Relaxed structures from a DFT study of Si3Ge (P-4m2) with C on 2.08% of the Ge sites (2.5×10²⁰ cm⁻³); ordered alloy, periodic array of neutral dopants, at the undoped r2SCAN lattice

They can include metastable forms, forms that only their symmetry keeps from distorting, and reference structures, such as a clean host or a free molecule. Many lattices were held, and may come from another functional.

A doped cell (1 C, 47 Ge and 144 Si atoms), relaxed in r2SCAN on the undoped crystal's lattice:
192
Lattice="15.5421 0 0 0 15.5421 0 0 0 16.4779" pbc="T T T"
C 0 0 0
Ge 3.789 0 0.002
Ge 7.771 0 -0.001
Ge 11.753 0 0.002
Ge 3.881 3.881 0
Ge 7.771 3.886 0
Ge 11.661 3.881 0
Ge 0 7.771 0.001
Ge 3.886 7.771 0
Ge 7.771 7.771 0
Ge 11.656 7.771 0
Ge 3.881 11.661 0
Ge 7.771 11.656 0
Ge 11.661 11.661 0
Si 0 1.64 1.18
Si 0 13.902 1.18
Si 3.885 1.935 1.403
Si 7.771 1.941 1.401
Si 11.657 1.935 1.403
Si 0 5.783 1.394
Si 3.886 5.826 1.401
Si 7.771 5.828 1.404
Si 11.656 5.826 1.401
Si 3.886 9.716 1.401
Si 7.771 9.714 1.404
Si 11.656 9.716 1.401
Si 0 9.759 1.394
Si 3.885 13.607 1.403
Si 7.771 13.601 1.401
Si 11.657 13.607 1.403
Si 1.894 1.88 2.66
Si 5.83 1.939 2.745
Si 9.712 1.939 2.745
Si 13.648 1.88 2.66
Si 1.937 5.821 2.737
Si 5.829 5.828 2.749
Si 9.713 5.828 2.749
Si 13.605 5.821 2.737
Si 1.937 9.721 2.737
Si 5.829 9.714 2.749
Si 9.713 9.714 2.749
Si 13.605 9.721 2.737
Si 5.83 13.603 2.745
Si 9.712 13.603 2.745
Si 1.894 13.663 2.66
Si 13.648 13.663 2.66
Si 1.905 3.844 4.029
Si 13.637 3.844 4.029
Si 1.905 11.698 4.029
Si 13.637 11.698 4.029
Si 1.946 0 4.078
Si 5.831 0 4.092
Si 9.711 0 4.092
Si 13.596 0 4.078
Si 5.828 3.881 4.087
Si 9.714 3.881 4.087
Si 1.936 7.771 4.082
Si 5.832 7.771 4.097
Si 9.71 7.771 4.097
Si 13.606 7.771 4.082
Si 5.828 11.661 4.087
Si 9.714 11.661 4.087
Ge 0 0 5.48
Ge 3.884 0 5.489
Ge 7.771 0 5.5
Ge 11.658 0 5.489
Ge 0 3.876 5.479
Ge 3.858 3.861 5.453
Ge 7.771 3.881 5.496
Ge 11.684 3.861 5.453
Ge 0 7.771 5.493
Ge 3.88 7.771 5.488
Ge 7.771 7.771 5.513
Ge 11.662 7.771 5.488
Ge 0 11.666 5.479
Ge 3.858 11.682 5.453
Ge 7.771 11.661 5.496
Ge 11.684 11.682 5.453
Si 0 1.938 6.89
Si 3.88 1.941 6.891
Si 7.771 1.942 6.906
Si 11.662 1.941 6.891
Si 0 5.82 6.887
Si 3.871 5.81 6.871
Si 7.771 5.816 6.911
Si 11.671 5.81 6.871
Si 0 9.722 6.887
Si 3.871 9.732 6.871
Si 7.771 9.727 6.911
Si 11.671 9.732 6.871
Si 0 13.604 6.89
Si 3.88 13.601 6.891
Si 7.771 13.6 6.906
Si 11.662 13.601 6.891
Si 1.94 1.94 8.239
Si 5.82 1.942 8.244
Si 9.722 1.942 8.244
Si 13.602 1.94 8.239
Si 1.942 5.82 8.234
Si 5.809 5.809 8.239
Si 9.733 5.809 8.239
Si 13.6 5.82 8.234
Si 1.942 9.722 8.234
Si 5.809 9.733 8.239
Si 9.733 9.733 8.239
Si 13.6 9.722 8.234
Si 1.94 13.602 8.239
Si 5.82 13.6 8.244
Si 9.722 13.6 8.244
Si 13.602 13.602 8.239
Si 1.938 0 9.588
Si 5.82 0 9.591
Si 9.722 0 9.591
Si 13.604 0 9.588
Si 1.941 3.88 9.587
Si 5.81 3.871 9.607
Si 9.732 3.871 9.607
Si 13.601 3.88 9.587
Si 1.942 7.771 9.572
Si 5.816 7.771 9.567
Si 9.727 7.771 9.567
Si 13.6 7.771 9.572
Si 1.941 11.662 9.587
Si 5.81 11.671 9.607
Si 9.732 11.671 9.607
Si 13.601 11.662 9.587
Ge 0 0 10.998
Ge 3.876 0 10.999
Ge 7.771 0 10.985
Ge 11.666 0 10.999
Ge 0 3.884 10.989
Ge 3.861 3.858 11.025
Ge 7.771 3.88 10.99
Ge 11.682 3.858 11.025
Ge 0 7.771 10.978
Ge 3.881 7.771 10.982
Ge 7.771 7.771 10.965
Ge 11.661 7.771 10.982
Ge 0 11.658 10.989
Ge 3.861 11.684 11.025
Ge 7.771 11.662 10.99
Ge 11.682 11.684 11.025
Si 0 1.946 12.4
Si 3.844 1.905 12.449
Si 7.771 1.936 12.396
Si 11.698 1.905 12.449
Si 0 5.831 12.386
Si 3.881 5.828 12.391
Si 7.771 5.832 12.381
Si 11.661 5.828 12.391
Si 0 9.711 12.386
Si 3.881 9.714 12.391
Si 7.771 9.71 12.381
Si 11.661 9.714 12.391
Si 0 13.596 12.4
Si 3.844 13.637 12.449
Si 7.771 13.606 12.396
Si 11.698 13.637 12.449
Si 5.821 1.937 13.741
Si 9.721 1.937 13.741
Si 1.939 5.83 13.733
Si 5.828 5.829 13.729
Si 9.714 5.829 13.729
Si 13.603 5.83 13.733
Si 1.939 9.712 13.733
Si 5.828 9.713 13.729
Si 9.714 9.713 13.729
Si 13.603 9.712 13.733
Si 5.821 13.605 13.741
Si 9.721 13.605 13.741
Si 1.88 1.894 13.818
Si 13.663 1.894 13.818
Si 1.88 13.648 13.818
Si 13.663 13.648 13.818
Si 5.783 0 15.084
Si 9.759 0 15.084
Si 1.935 3.885 15.075
Si 5.826 3.886 15.076
Si 9.716 3.886 15.076
Si 13.607 3.885 15.075
Si 1.941 7.771 15.077
Si 5.828 7.771 15.074
Si 9.714 7.771 15.074
Si 13.601 7.771 15.077
Si 1.935 11.657 15.075
Si 5.826 11.656 15.076
Si 9.716 11.656 15.076
Si 13.607 11.657 15.075
Si 1.64 0 15.298
Si 13.902 0 15.298
Ge 0 3.789 16.476
Ge 0 11.753 16.476
